Relaxed crystal structures

YPd8Au2 (C2/m), relaxed in r2SCAN:
{"group": "C2/m", "cell": {"a": 14.381, "b": 4.056, "c": 6.349, "beta": 105.64}, "sites": [["Y", "2a", 0, 0, 0], ["Pd", "4i", 0.0907, 0, 0.4603], ["Pd", "4i", 0.1831, 0, 0.9102], ["Pd", "4i", 0.3626, 0, 0.8139], ["Pd", "4i", 0.4536, 0, 0.2767], ["Au", "4i", 0.2729, 0, 0.3597]]}

Pd8Au2Te (C2/m), relaxed in r2SCAN:
{"group": "C2/m", "cell": {"a": 14.291, "b": 4.115, "c": 6.121, "beta": 103.31}, "sites": [["Pd", "4i", 0.0899, 0, 0.4516], ["Pd", "4i", 0.178, 0, 0.9088], ["Pd", "4i", 0.3579, 0, 0.8154], ["Pd", "4i", 0.4579, 0, 0.2704], ["Au", "4i", 0.2753, 0, 0.3596], ["Te", "2a", 0, 0, 0]]}

Pd8Au2Hg (C2/m), relaxed in r2SCAN:
{"group": "C2/m", "cell": {"a": 14.286, "b": 3.997, "c": 6.353, "beta": 106.48}, "sites": [["Pd", "4i", 0.0895, 0, 0.456], ["Pd", "4i", 0.1822, 0, 0.9084], ["Pd", "4i", 0.3635, 0, 0.8189], ["Pd", "4i", 0.4544, 0, 0.2758], ["Au", "4i", 0.2734, 0, 0.3613], ["Hg", "2a", 0, 0, 0]]}

Pd8Au2Tl (C2/m), relaxed in r2SCAN:
{"group": "C2/m", "cell": {"a": 14.315, "b": 4.007, "c": 6.376, "beta": 106.52}, "sites": [["Pd", "4i", 0.0898, 0, 0.4568], ["Pd", "4i", 0.1824, 0, 0.9083], ["Pd", "4i", 0.3633, 0, 0.8183], ["Pd", "4i", 0.454, 0, 0.2763], ["Au", "4i", 0.2734, 0, 0.3612], ["Tl", "2a", 0, 0, 0]]}

Pd8Au3 (C2/m), relaxed in r2SCAN:
{"group": "C2/m", "cell": {"a": 14.318, "b": 3.963, "c": 6.283, "beta": 105.36}, "sites": [["Pd", "4i", 0.0892, 0, 0.4539], ["Pd", "4i", 0.1815, 0, 0.9092], ["Pd", "4i", 0.3644, 0, 0.8202], ["Pd", "4i", 0.455, 0, 0.275], ["Au", "4i", 0.2735, 0, 0.3611], ["Au", "2a", 0, 0, 0]]}

Pd8CuAu2 (C2/m), relaxed in r2SCAN:
{"group": "C2/m", "cell": {"a": 14.149, "b": 3.916, "c": 6.242, "beta": 105.75}, "sites": [["Pd", "4i", 0.0872, 0, 0.4441], ["Pd", "4i", 0.1779, 0, 0.9096], ["Pd", "4i", 0.3686, 0, 0.8277], ["Pd", "4i", 0.4565, 0, 0.2693], ["Au", "4i", 0.2744, 0, 0.3612], ["Cu", "2a", 0, 0, 0]]}

Pd8AgAu2 (C2/m), relaxed in r2SCAN:
{"group": "C2/m", "cell": {"a": 14.302, "b": 3.96, "c": 6.284, "beta": 105.5}, "sites": [["Pd", "4i", 0.089, 0, 0.4533], ["Pd", "4i", 0.1813, 0, 0.9097], ["Pd", "4i", 0.3648, 0, 0.8208], ["Pd", "4i", 0.4552, 0, 0.275], ["Au", "4i", 0.2737, 0, 0.3611], ["Ag", "2a", 0, 0, 0]]}
